Relaxed structures: P4132 Ta3Al2C(110) on R-3m RbDyS2(0001)

2 cells of Ta3Al2C(110) on 10 of RbDyS2(0001), with [001] along [1-100]; the film is strained by +1.4% and −0.6% in the plane and +0.0% along its normal. The learned potential PET-MAD placed the film on the substrate, for up to three pairs of terminations. DFT then relaxed up to 6 Å on each side of the interface, with the rest of the substrate held and the rest of the film rigid, and the same atoms of each slab alone.

The interface (48 Al, 24 C, 30 Dy, 30 Rb, 60 S and 72 Ta atoms), relaxed in r2SCAN+rVV10:
264
Lattice="-6.0619 -3.4999 0 10.1032 -17.4993 0 0 0 51.84" pbc="T T F"
Rb 6.036 -17.514 6.729
Rb 4.016 -14.014 6.729
Rb 1.995 -10.515 6.729
Rb -0.026 -7.015 6.729
Rb -2.046 -3.515 6.729
S 4.044 -18.662 8.803
S 2.023 -15.162 8.803
S 6.051 -15.17 8.778
S 0.002 -11.662 8.803
S 4.03 -11.67 8.778
S -2.018 -8.162 8.803
S 2.01 -8.171 8.778
S -4.039 -4.662 8.803
S -0.011 -4.671 8.778
S -2.032 -1.171 8.778
Dy 8.094 -16.327 10.239
Dy 6.073 -12.827 10.239
Dy 4.052 -9.327 10.239
Dy 2.032 -5.827 10.239
Dy 0.011 -2.328 10.239
Dy 4.018 -16.344 10.281
Dy 1.998 -12.844 10.281
Dy -0.023 -9.344 10.281
Dy -2.044 -5.844 10.281
Dy -4.064 -2.344 10.281
S 6.073 -17.49 11.748
S 10.086 -17.506 11.747
S 4.053 -13.99 11.748
S 8.066 -14.006 11.747
S 2.032 -10.49 11.748
S 6.045 -10.506 11.747
S 0.011 -6.99 11.748
S 4.024 -7.006 11.747
S -2.01 -3.49 11.748
S 2.004 -3.507 11.747
Rb 4.041 -18.666 14.057
Rb 2.021 -15.166 14.057
Rb 6.062 -15.166 14.057
Rb 0 -11.666 14.057
Rb 4.041 -11.666 14.057
Rb -2.021 -8.166 14.057
Rb 2.021 -8.166 14.057
Rb -4.041 -4.667 14.057
Rb 0 -4.667 14.057
Rb -2.021 -1.167 14.057
S 4.041 -16.333 16.39
S 8.083 -16.333 16.39
S 2.021 -12.833 16.39
S 6.062 -12.833 16.39
S 0 -9.333 16.39
S 4.041 -9.333 16.39
S -2.021 -5.833 16.39
S 2.021 -5.833 16.39
S -4.041 -2.333 16.39
S 0 -2.333 16.39
Dy 6.062 -17.499 17.862
Dy 4.041 -13.999 17.862
Dy 8.083 -13.999 17.862
Dy 2.021 -10.5 17.862
Dy 6.062 -10.5 17.862
Dy 0 -7 17.862
Dy 4.041 -7 17.862
Dy -2.021 -3.5 17.862
Dy 2.021 -3.5 17.862
Dy 0 0 17.862
S 4.041 -18.666 19.333
S 2.021 -15.166 19.333
S 6.062 -15.166 19.333
S 0 -11.666 19.333
S 4.041 -11.666 19.333
S -2.021 -8.166 19.333
S 2.021 -8.166 19.333
S -4.041 -4.667 19.333
S 0 -4.667 19.333
S -2.021 -1.167 19.333
Rb 4.041 -16.333 21.666
Rb 8.083 -16.333 21.666
Rb 2.021 -12.833 21.666
Rb 6.062 -12.833 21.666
Rb 0 -9.333 21.666
Rb 4.041 -9.333 21.666
Rb -2.021 -5.833 21.666
Rb 2.021 -5.833 21.666
Rb -4.041 -2.333 21.666
Rb 0 -2.333 21.666
S 2.021 -17.474 23.997
S 6.067 -17.484 23.991
S 0.015 -14.01 23.997
S 4.062 -13.989 24.025
S -2.001 -10.5 23.952
S 2.03 -10.512 23.979
S -4.037 -6.979 23.98
S 0.008 -6.981 23.967
S -6.047 -3.508 23.988
S -2.02 -3.51 24.007
Dy -2.008 -8.17 25.439
Dy 2.056 -8.161 25.426
Dy 4.029 -18.666 25.476
Dy 2.029 -15.159 25.492
Dy 6.1 -15.163 25.484
Dy -0.023 -11.676 25.477
Dy 4.053 -11.628 25.484
Dy -4.058 -4.681 25.492
Dy 0.028 -4.652 25.46
Dy -1.998 -1.151 25.463
S 6.045 -19.811 26.876
S 4.062 -16.348 26.945
S 8.11 -16.327 26.906
S 2.009 -12.809 26.906
S 0.01 -9.326 26.859
S 4.026 -9.315 26.938
S -2.003 -5.869 26.945
S 2.072 -5.81 26.855
S 6.098 -12.795 26.997
S 0.012 -2.352 26.98
Rb 4.023 -13.99 28.878
Rb 0.224 -7.001 28.89
Rb -2.2 -3.515 28.922
Rb 6.234 -17.523 29.064
Rb 1.88 -10.489 29.064
Al 3.31 -18.776 31.318
Ta 5.765 -11.991 31.344
Al -1.72 -10.001 31.301
Al 4.933 -9.27 31.301
Ta -2.561 -7.27 31.342
Ta 0.699 -3.249 31.34
Al -0.134 -0.524 31.306
Ta 2.501 -16.061 31.355
Al 6.812 -14.645 31.863
Al 1.441 -13.397 31.858
Al 1.794 -5.878 31.911
Al -3.65 -4.652 31.927
C 6.65 -18.393 32.248
C 1.603 -9.64 32.25
Ta 5.085 -16.867 32.537
Ta 3.17 -11.17 32.529
Ta 0.042 -8.117 32.535
Ta -1.891 -2.415 32.538
Ta 4.129 -14.018 32.769
Ta -0.926 -5.266 32.758
Ta 5.322 -19.727 33.167
Ta 7.978 -17.06 33.173
Ta 0.273 -10.976 33.164
Ta 2.935 -8.306 33.162
C 3.204 -15.977 33.291
C 5.05 -12.056 33.282
C -1.844 -7.223 33.282
C -0.003 -3.31 33.284
Ta 1.094 -15.768 33.789
Ta -3.954 -7.015 33.788
Ta 3.086 -18.039 34.13
Ta 5.169 -9.996 34.125
Ta -1.965 -9.285 34.122
Ta 0.117 -1.248 34.126
C 3.621 -20.144 34.498
Al 6.323 -15.041 34.459
Al 1.931 -12.992 34.454
C -1.427 -11.39 34.494
Al 1.271 -6.293 34.469
Al -3.117 -4.24 34.477
Al 5.709 -17.488 35.205
Al 2.548 -10.545 35.203
Al 0.66 -8.74 35.203
Al -2.506 -1.793 35.207
Ta 3.565 -15.372 35.34
Ta 4.689 -12.66 35.339
Ta -1.485 -6.624 35.338
Ta -0.363 -3.91 35.339
Ta 5.082 -20.276 36.129
Ta 8.223 -16.506 36.129
Ta 0.034 -11.527 36.126
Ta 3.175 -7.756 36.127
Al 0.796 -14.479 36.303
Al 7.46 -13.552 36.304
Al -4.258 -5.733 36.307
Al 2.411 -4.801 36.305
Al 3.823 -17.75 36.986
C 4.129 -14.017 36.983
Al 4.433 -10.28 36.99
Al -1.228 -9.001 36.986
C -0.922 -5.268 36.983
Al -0.619 -1.531 36.99
Ta 5.673 -15.569 37.383
Ta 2.582 -12.462 37.387
Ta 0.622 -6.82 37.383
Ta -2.47 -3.712 37.387
Ta 6.652 -18.389 37.786
Ta 1.601 -9.639 37.786
C 7.535 -16.417 38.234
Ta 2.843 -15.285 38.234
Ta 5.417 -12.748 38.235
C 0.721 -11.617 38.235
C 2.483 -7.667 38.234
Ta -2.209 -6.535 38.234
Ta 0.365 -3.999 38.235
C -4.33 -2.867 38.235
Ta 3.624 -20.141 38.684
Ta -1.428 -11.392 38.684
Ta 7.731 -14.383 39.083
Ta 0.53 -13.653 39.085
Ta 2.679 -5.633 39.083
Ta -4.521 -4.903 39.085
Al 4.481 -17.37 39.477
C 1.098 -15.768 39.485
Al 3.78 -10.665 39.48
Al -0.571 -8.62 39.477
C -3.954 -7.019 39.485
Al -1.272 -1.916 39.48
Al 5.08 -14.916 40.174
Al 3.175 -13.113 40.178
Al 0.028 -6.167 40.174
Al -1.877 -4.363 40.178
Ta 6.049 -19.733 40.33
Ta 7.263 -17.049 40.332
Ta 0.997 -10.984 40.33
Ta 2.211 -8.299 40.332
Ta 2.558 -15.943 41.123
Ta 5.697 -12.092 41.125
Ta -2.493 -7.193 41.123
Ta 0.645 -3.342 41.125
Al 3.301 -18.855 41.239
Al -1.75 -10.106 41.239
Al 4.957 -9.178 41.237
Al -0.095 -0.428 41.237
C 6.656 -18.393 41.944
C 1.604 -9.644 41.944
Al 6.932 -14.686 42.014
Al 1.323 -13.349 42.014
Al 1.881 -5.936 42.014
Al -3.729 -4.599 42.014
Ta 5.093 -16.87 42.303
Ta 3.162 -11.162 42.298
Ta 0.042 -8.121 42.303
Ta -1.89 -2.413 42.298
Ta 4.126 -14.017 42.688
Ta -0.925 -5.267 42.688
C 3.269 -15.956 43.188
C 4.982 -12.078 43.188
C -1.782 -7.206 43.188
C -0.069 -3.328 43.188
Ta 5.493 -19.616 43.334
Ta 7.811 -17.171 43.335
Ta 0.441 -10.867 43.334
Ta 2.76 -8.421 43.335
Ta 1.093 -15.768 43.654
Ta -3.959 -7.019 43.654
Ta 3.079 -18.043 43.923
Ta 5.178 -9.994 43.925
Ta -1.972 -9.293 43.923
Ta 0.126 -1.244 43.925
C 3.623 -20.144 44.114
C -1.429 -11.394 44.114
Al 6.354 -14.929 44.618
Al 1.9 -13.118 44.623
Al 1.302 -6.179 44.618
Al -3.152 -4.368 44.623
Al 5.586 -17.45 45.143
Ta 3.653 -15.384 45.121
Ta 4.605 -12.667 45.119
Al 2.676 -10.591 45.139
Al 0.534 -8.701 45.143
Ta -1.399 -6.634 45.121
Ta -0.447 -3.917 45.119
Al -2.376 -1.841 45.139

The strained slab of P4132 Ta3Al2C(110) alone (48 Al, 24 C and 72 Ta atoms), relaxed in r2SCAN+rVV10:
144
Lattice="-6.0619 -3.4999 0 10.1032 -17.4993 0 0 0 26.88" pbc="T T F"
Al 3.35 -18.742 6.519
Al -1.702 -9.993 6.519
Al 4.942 -9.269 6.52
Al -0.11 -0.52 6.52
Ta 2.516 -16.016 6.564
Ta 5.775 -11.996 6.565
Ta -2.535 -7.266 6.564
Ta 0.724 -3.246 6.565
Al 6.829 -14.633 7.038
Al 1.463 -13.378 7.038
Al 1.778 -5.883 7.038
Al -3.589 -4.629 7.038
C 6.672 -18.381 7.485
C 1.62 -9.631 7.485
Ta 5.12 -16.857 7.727
Ta 3.172 -11.155 7.727
Ta 0.068 -8.107 7.727
Ta -1.879 -2.406 7.727
Ta 4.146 -14.006 7.976
Ta -0.905 -5.256 7.976
Ta 5.34 -19.725 8.37
Ta 8.003 -17.037 8.37
Ta 0.289 -10.975 8.37
Ta 2.951 -8.287 8.37
C 3.227 -15.969 8.491
C 5.065 -12.043 8.492
C -1.825 -7.219 8.491
C 0.013 -3.293 8.492
Ta 1.115 -15.756 8.998
Ta -3.937 -7.006 8.998
Ta 3.114 -18.025 9.333
Ta 5.178 -9.986 9.334
Ta -1.938 -9.276 9.333
Ta 0.127 -1.237 9.334
C 3.641 -20.131 9.703
Al 6.346 -15.029 9.653
Al 1.946 -12.983 9.654
C -1.411 -11.381 9.703
Al 1.294 -6.28 9.653
Al -3.105 -4.233 9.654
Al 5.731 -17.474 10.407
Al 2.562 -10.537 10.409
Al 0.679 -8.725 10.407
Al -2.489 -1.788 10.409
Ta 3.586 -15.363 10.543
Ta 4.705 -12.648 10.545
Ta -1.465 -6.614 10.543
Ta -0.346 -3.898 10.545
Ta 5.102 -20.265 11.332
Ta 8.242 -16.496 11.331
Ta 0.051 -11.516 11.332
Ta 3.19 -7.746 11.331
Al 0.813 -14.469 11.509
Al 7.478 -13.543 11.508
Al -4.238 -5.719 11.509
Al 2.427 -4.794 11.508
Al 3.841 -17.74 12.19
C 4.147 -14.007 12.187
Al 4.451 -10.27 12.194
Al -1.211 -8.99 12.19
C -0.905 -5.257 12.187
Al -0.601 -1.521 12.194
Ta 5.691 -15.559 12.587
Ta 2.6 -12.452 12.591
Ta 0.639 -6.81 12.587
Ta -2.452 -3.702 12.591
Ta 6.67 -18.378 12.99
Ta 1.619 -9.629 12.99
C 7.552 -16.407 13.438
Ta 2.86 -15.275 13.438
Ta 5.434 -12.738 13.439
C 0.739 -11.606 13.439
C 2.501 -7.657 13.438
Ta -2.191 -6.525 13.438
Ta 0.383 -3.989 13.439
C -4.313 -2.857 13.439
Ta 3.641 -20.131 13.888
Ta -1.41 -11.381 13.888
Ta 7.749 -14.373 14.287
Ta 0.548 -13.643 14.289
Ta 2.697 -5.623 14.287
Ta -4.504 -4.893 14.289
Al 4.498 -17.359 14.681
C 1.115 -15.758 14.689
Al 3.798 -10.655 14.684
Al -0.553 -8.61 14.681
C -3.936 -7.008 14.689
Al -1.254 -1.905 14.684
Al 5.097 -14.906 15.378
Al 3.193 -13.103 15.381
Al 0.046 -6.156 15.378
Al -1.859 -4.353 15.381
Ta 6.066 -19.723 15.534
Ta 7.28 -17.038 15.536
Ta 1.015 -10.973 15.534
Ta 2.229 -8.289 15.536
Ta 2.576 -15.933 16.327
Ta 5.714 -12.082 16.329
Ta -2.476 -7.183 16.327
Ta 0.663 -3.332 16.329
Al 3.319 -18.845 16.443
Al -1.733 -10.095 16.443
Al 4.974 -9.167 16.441
Al -0.077 -0.418 16.441
C 6.674 -18.383 17.148
C 1.622 -9.633 17.148
Al 6.95 -14.676 17.218
Al 1.341 -13.339 17.218
Al 1.898 -5.926 17.218
Al -3.711 -4.589 17.218
Ta 5.111 -16.86 17.507
Ta 3.18 -11.152 17.502
Ta 0.059 -8.111 17.507
Ta -1.872 -2.402 17.502
Ta 4.144 -14.007 17.892
Ta -0.907 -5.257 17.892
C 3.287 -15.945 18.393
C 5 -12.068 18.392
C -1.765 -7.196 18.393
C -0.052 -3.318 18.392
Ta 5.511 -19.606 18.538
Ta 7.829 -17.16 18.539
Ta 0.459 -10.856 18.538
Ta 2.777 -8.411 18.539
Ta 1.111 -15.758 18.858
Ta -3.941 -7.008 18.858
Ta 3.097 -18.032 19.127
Ta 5.196 -9.984 19.129
Ta -1.954 -9.283 19.127
Ta 0.144 -1.234 19.129
C 3.64 -20.133 19.318
C -1.411 -11.384 19.318
Al 6.372 -14.919 19.822
Al 1.918 -13.108 19.828
Al 1.32 -6.169 19.822
Al -3.134 -4.358 19.828
Al 5.604 -17.44 20.347
Ta 3.671 -15.373 20.326
Ta 4.623 -12.657 20.323
Al 2.693 -10.581 20.344
Al 0.552 -8.691 20.347
Ta -1.381 -6.624 20.326
Ta -0.429 -3.907 20.323
Al -2.358 -1.831 20.344

The interface (48 Al, 24 C, 30 Dy, 30 Rb, 60 S and 72 Ta atoms), relaxed in r2SCAN+rVV10:
264
Lattice="-6.0619 -3.4999 0 10.1032 -17.4993 0 0 0 53.76" pbc="T T F"
Rb 6.036 -17.514 7.115
Rb 4.016 -14.014 7.115
Rb 1.995 -10.515 7.115
Rb -0.026 -7.015 7.115
Rb -2.046 -3.515 7.115
S 4.044 -18.662 9.189
S 2.023 -15.162 9.189
S 6.051 -15.17 9.165
S 0.002 -11.662 9.189
S 4.03 -11.67 9.165
S -2.018 -8.162 9.189
S 2.01 -8.171 9.165
S -4.039 -4.662 9.189
S -0.011 -4.671 9.165
S -2.032 -1.171 9.165
Dy 8.094 -16.327 10.626
Dy 6.073 -12.827 10.626
Dy 4.052 -9.327 10.626
Dy 2.032 -5.827 10.626
Dy 0.011 -2.328 10.626
Dy 4.018 -16.344 10.668
Dy 1.998 -12.844 10.668
Dy -0.023 -9.344 10.668
Dy -2.044 -5.844 10.668
Dy -4.064 -2.344 10.668
S 6.073 -17.49 12.134
S 10.086 -17.506 12.133
S 4.053 -13.99 12.134
S 8.066 -14.006 12.133
S 2.032 -10.49 12.134
S 6.045 -10.506 12.133
S 0.011 -6.99 12.134
S 4.024 -7.006 12.133
S -2.01 -3.49 12.134
S 2.004 -3.507 12.133
Rb 4.041 -18.666 14.444
Rb 2.021 -15.166 14.444
Rb 6.062 -15.166 14.444
Rb 0 -11.666 14.444
Rb 4.041 -11.666 14.444
Rb -2.021 -8.166 14.444
Rb 2.021 -8.166 14.444
Rb -4.041 -4.667 14.444
Rb 0 -4.667 14.444
Rb -2.021 -1.167 14.444
S 4.041 -16.333 16.777
S 8.083 -16.333 16.777
S 2.021 -12.833 16.777
S 6.062 -12.833 16.777
S 0 -9.333 16.777
S 4.041 -9.333 16.777
S -2.021 -5.833 16.777
S 2.021 -5.833 16.777
S -4.041 -2.333 16.777
S 0 -2.333 16.777
Dy 6.062 -17.499 18.248
Dy 4.041 -13.999 18.248
Dy 8.083 -13.999 18.248
Dy 2.021 -10.5 18.248
Dy 6.062 -10.5 18.248
Dy 0 -7 18.248
Dy 4.041 -7 18.248
Dy -2.021 -3.5 18.248
Dy 2.021 -3.5 18.248
Dy 0 0 18.248
S 4.041 -18.666 19.72
S 2.021 -15.166 19.72
S 6.062 -15.166 19.72
S 0 -11.666 19.72
S 4.041 -11.666 19.72
S -2.021 -8.166 19.72
S 2.021 -8.166 19.72
S -4.041 -4.667 19.72
S 0 -4.667 19.72
S -2.021 -1.167 19.72
Rb 4.041 -16.333 22.053
Rb 8.083 -16.333 22.053
Rb 2.021 -12.833 22.053
Rb 6.062 -12.833 22.053
Rb 0 -9.333 22.053
Rb 4.041 -9.333 22.053
Rb -2.021 -5.833 22.053
Rb 2.021 -5.833 22.053
Rb -4.041 -2.333 22.053
Rb 0 -2.333 22.053
S 2.011 -10.507 24.344
S 2.031 -17.503 24.378
S 6.049 -17.512 24.375
S 0.009 -14.002 24.357
S 4.028 -14.016 24.364
S -2.013 -10.487 24.351
S -4.028 -6.989 24.372
S -0.014 -7.002 24.354
S -6.046 -3.497 24.382
S -2.03 -3.506 24.37
Dy -0.021 -11.674 25.847
Dy 4.053 -11.662 25.824
Dy 2.036 -8.157 25.814
Dy 0.018 -4.66 25.84
Dy 4.027 -18.686 25.895
Dy 1.996 -15.184 25.871
Dy 6.074 -15.165 25.851
Dy -2.036 -8.172 25.87
Dy -4.046 -4.674 25.892
Dy -2.006 -1.159 25.855
S 4.04 -16.329 27.31
S 8.07 -16.342 27.305
S 2.013 -12.816 27.28
S 6.04 -12.837 27.298
S 0.014 -9.334 27.274
S 4.036 -9.334 27.266
S -1.993 -5.839 27.317
S 2.019 -5.846 27.282
S -4.021 -2.332 27.33
S 0.004 -2.34 27.291
Rb 3.953 -13.987 29.393
Rb 2.034 -10.46 29.376
Rb 0.079 -7.06 29.428
Rb -1.941 -3.515 29.443
Rb 6.032 -17.481 29.477
Al 6.094 -13.513 32.608
Al 0.497 -12.08 32.606
Al 1.027 -4.758 32.599
Al -4.557 -3.32 32.596
C 5.817 -17.168 32.686
C 0.764 -8.418 32.671
Ta 7.304 -18.738 33.119
Ta 4.332 -15.599 33.118
Ta 2.251 -9.987 33.124
Ta -0.727 -6.848 33.12
Ta 3.294 -12.791 33.366
Ta -1.764 -4.045 33.369
C 2.421 -14.806 33.635
C 4.163 -10.777 33.637
C -2.636 -6.058 33.637
C -0.89 -2.03 33.635
Ta -0.528 -9.693 33.748
Ta 2.054 -7.141 33.748
Ta 4.525 -18.443 33.754
Ta 7.111 -15.892 33.754
Ta 6.322 -11.043 34.13
Ta 1.269 -2.292 34.128
Ta 9.425 -17.547 34.584
Ta 2.209 -16.788 34.585
Ta 4.372 -8.796 34.586
Ta -2.846 -8.039 34.584
C 3.795 -6.668 34.95
C 8.848 -15.418 34.954
Al 5.456 -13.821 35.033
Al 1.126 -11.765 35.034
Al 0.403 -5.071 35.03
Al -3.927 -3.016 35.03
Al 6.768 -18.066 35.721
Al 4.866 -16.271 35.719
Al 1.714 -9.314 35.721
Al -0.187 -7.521 35.718
Ta 2.709 -14.148 35.831
Ta 3.872 -11.437 35.833
Ta -2.344 -5.398 35.832
Ta -1.181 -2.688 35.832
Ta 4.235 -19.055 36.635
Ta 7.399 -15.282 36.634
Ta -0.818 -10.303 36.633
Ta 2.346 -6.532 36.633
Al -0.045 -13.276 36.767
Al 6.626 -12.31 36.766
Al -5.097 -4.526 36.766
Al 1.573 -3.561 36.766
Al 8.659 -17.811 37.481
Al 2.973 -16.524 37.48
C 3.289 -12.792 37.456
Al 3.608 -9.062 37.481
Al -2.079 -7.775 37.479
C -1.762 -4.042 37.456
Ta 4.835 -14.346 37.869
Ta 1.744 -11.239 37.873
Ta -0.217 -5.597 37.869
Ta -3.308 -2.489 37.873
Ta 5.814 -17.165 38.272
Ta 0.763 -8.416 38.272
C 4.934 -19.143 38.722
C 6.696 -15.193 38.721
Ta 2.004 -14.062 38.72
Ta 4.578 -11.525 38.721
C -0.117 -10.393 38.722
C 1.645 -6.444 38.721
Ta -3.047 -5.312 38.72
Ta -0.473 -2.776 38.721
Ta 8.847 -15.418 39.17
Ta 3.796 -6.668 39.17
Ta 6.893 -13.16 39.569
Ta -0.308 -12.43 39.571
Ta 1.841 -4.41 39.569
Ta -5.36 -3.68 39.571
Al 7.993 -18.192 39.967
Al 3.642 -16.146 39.963
C 6.321 -11.045 39.971
Al 2.942 -9.442 39.967
Al -1.409 -7.397 39.963
C 1.27 -2.295 39.971
Al 4.242 -13.693 40.661
Al 2.337 -11.889 40.664
Al -0.81 -4.943 40.661
Al -2.715 -3.14 40.664
Ta 5.224 -18.512 40.812
Ta 6.412 -15.822 40.816
Ta 0.172 -9.763 40.812
Ta 1.361 -7.072 40.816
Ta 1.728 -14.705 41.601
Ta 4.851 -10.883 41.604
Ta -3.324 -5.955 41.601
Ta -0.201 -2.133 41.604
Al 2.485 -17.637 41.752
Al 9.149 -16.698 41.75
Al -2.566 -8.887 41.752
Al 4.097 -7.948 41.75
C 5.817 -17.169 42.463
Al 6.119 -13.445 42.459
Al 0.46 -12.142 42.458
C 0.766 -8.42 42.463
Al 1.068 -4.696 42.459
Al -4.591 -3.392 42.458
Ta 7.353 -18.708 42.824
Ta 4.278 -15.627 42.826
Ta 2.301 -9.958 42.824
Ta -0.774 -6.878 42.826
Ta 3.29 -12.793 43.211
Ta -1.761 -4.043 43.211
Ta 4.517 -18.444 43.706
Ta 7.114 -15.892 43.706
C 2.416 -14.74 43.675
C 4.164 -10.847 43.674
Ta -0.535 -9.694 43.706
Ta 2.062 -7.143 43.706
C -2.636 -5.991 43.675
C -0.888 -2.098 43.674
Ta 6.32 -11.044 44.107
Ta 1.269 -2.295 44.107
Ta 9.422 -17.568 44.537
Ta 2.213 -16.771 44.541
Ta 4.37 -8.819 44.537
Ta -2.839 -8.021 44.541
C 8.847 -15.421 44.949
C 3.795 -6.672 44.949
Al 5.438 -13.82 44.97
Al 1.143 -11.779 44.969
Al 0.387 -5.07 44.97
Al -3.908 -3.029 44.969
Ta 2.758 -14.178 45.655
Ta 3.826 -11.416 45.653
Ta -2.294 -5.429 45.655
Ta -1.226 -2.667 45.653
Al 6.838 -18.028 45.761
Al 4.785 -16.313 45.784
Al 1.787 -9.279 45.761
Al -0.266 -7.563 45.784
Ta 4.224 -19.031 46.436
Ta 7.407 -15.32 46.437
Ta -0.828 -10.281 46.436
Ta 2.355 -6.57 46.437
Al -0.137 -13.267 46.68
Al 6.714 -12.322 46.674
Al -5.189 -4.517 46.68
Al 1.662 -3.572 46.674

The strained slab of P4132 Ta3Al2C(110) alone (48 Al, 24 C and 72 Ta atoms), relaxed in r2SCAN+rVV10:
144
Lattice="-6.0619 -3.4999 0 10.1032 -17.4993 0 0 0 28" pbc="T T F"
Al 6.083 -13.516 6.961
Al 0.498 -12.072 6.961
Al 1.031 -4.767 6.961
Al -4.554 -3.322 6.961
C 5.816 -17.169 7.065
C 0.764 -8.419 7.065
Ta 7.305 -18.731 7.456
Ta 4.326 -15.606 7.455
Ta 2.254 -9.981 7.456
Ta -0.725 -6.856 7.455
Ta 3.29 -12.793 7.73
Ta -1.762 -4.044 7.73
C 2.419 -14.808 7.991
C 4.161 -10.78 7.991
C -2.633 -6.058 7.991
C -0.89 -2.03 7.991
Ta 4.524 -18.455 8.114
Ta 7.107 -15.882 8.115
Ta -0.528 -9.706 8.114
Ta 2.055 -7.133 8.115
Ta 6.321 -11.044 8.495
Ta 1.269 -2.294 8.495
Ta 9.422 -17.549 8.946
Ta 2.209 -16.788 8.945
Ta 4.371 -8.8 8.946
Ta -2.843 -8.038 8.945
C 8.847 -15.418 9.318
C 3.795 -6.669 9.318
Al 5.454 -13.822 9.389
Al 1.126 -11.765 9.39
Al 0.402 -5.073 9.389
Al -3.926 -3.015 9.39
Al 6.768 -18.067 10.077
Al 4.864 -16.27 10.075
Al 1.716 -9.317 10.077
Al -0.188 -7.521 10.075
Ta 2.706 -14.148 10.191
Ta 3.873 -11.44 10.192
Ta -2.345 -5.398 10.191
Ta -1.179 -2.69 10.192
Ta 4.236 -19.057 10.996
Ta 7.396 -15.28 10.996
Ta -0.816 -10.307 10.996
Ta 2.344 -6.531 10.996
Al -0.045 -13.276 11.127
Al 6.625 -12.312 11.127
Al -5.096 -4.526 11.127
Al 1.573 -3.562 11.127
Al 8.658 -17.811 11.842
Al 2.973 -16.526 11.84
C 3.289 -12.793 11.816
Al 3.607 -9.062 11.842
Al -2.079 -7.777 11.84
C -1.763 -4.043 11.816
Ta 4.835 -14.347 12.23
Ta 1.743 -11.239 12.233
Ta -0.217 -5.597 12.23
Ta -3.308 -2.49 12.233
Ta 5.814 -17.166 12.633
Ta 0.762 -8.417 12.633
C 4.934 -19.144 13.082
C 6.696 -15.194 13.081
Ta 2.004 -14.062 13.081
Ta 4.578 -11.526 13.082
C -0.117 -10.394 13.082
C 1.644 -6.445 13.081
Ta -3.047 -5.313 13.081
Ta -0.474 -2.776 13.082
Ta 8.847 -15.419 13.531
Ta 3.795 -6.669 13.531
Ta 6.892 -13.16 13.93
Ta -0.308 -12.431 13.932
Ta 1.841 -4.411 13.93
Ta -5.36 -3.681 13.932
Al 7.993 -18.192 14.327
Al 3.642 -16.147 14.324
C 6.321 -11.046 14.332
Al 2.941 -9.443 14.327
Al -1.409 -7.397 14.324
C 1.269 -2.296 14.332
Al 4.241 -13.694 15.021
Al 2.337 -11.89 15.024
Al -0.81 -4.944 15.021
Al -2.715 -3.141 15.024
Ta 5.223 -18.513 15.173
Ta 6.412 -15.822 15.176
Ta 0.172 -9.763 15.173
Ta 1.361 -7.073 15.176
Ta 1.728 -14.706 15.962
Ta 4.851 -10.884 15.964
Ta -3.324 -5.956 15.962
Ta -0.201 -2.134 15.964
Al 2.485 -17.638 16.112
Al 9.148 -16.698 16.111
Al -2.567 -8.888 16.112
Al 4.097 -7.949 16.111
C 5.817 -17.17 16.824
Al 6.119 -13.446 16.819
Al 0.46 -12.143 16.819
C 0.765 -8.421 16.824
Al 1.067 -4.696 16.819
Al -4.592 -3.393 16.819
Ta 7.353 -18.708 17.184
Ta 4.277 -15.628 17.186
Ta 2.301 -9.959 17.184
Ta -0.774 -6.879 17.186
Ta 3.29 -12.793 17.572
Ta -1.762 -4.044 17.572
C 2.415 -14.741 18.036
C 4.164 -10.848 18.034
C -2.636 -5.991 18.036
C -0.888 -2.099 18.034
Ta 4.517 -18.445 18.066
Ta 7.114 -15.893 18.066
Ta -0.535 -9.695 18.066
Ta 2.062 -7.143 18.066
Ta 6.32 -11.045 18.468
Ta 1.268 -2.296 18.468
Ta 9.422 -17.569 18.897
Ta 2.213 -16.771 18.902
Ta 4.37 -8.819 18.897
Ta -2.839 -8.022 18.902
C 8.847 -15.422 19.309
Al 5.438 -13.821 19.33
Al 1.143 -11.779 19.329
C 3.795 -6.673 19.309
Al 0.387 -5.071 19.33
Al -3.909 -3.03 19.329
Ta 2.757 -14.179 20.016
Ta 3.826 -11.417 20.013
Ta -2.294 -5.43 20.016
Ta -1.226 -2.667 20.013
Al 6.838 -18.029 20.122
Al 4.785 -16.314 20.145
Al 1.786 -9.28 20.122
Al -0.266 -7.564 20.145
Ta 4.223 -19.032 20.796
Ta 7.407 -15.32 20.797
Ta -0.828 -10.282 20.796
Ta 2.355 -6.571 20.797
Al -0.138 -13.268 21.04
Al 6.713 -12.323 21.034
Al -5.189 -4.518 21.04
Al 1.662 -3.573 21.034
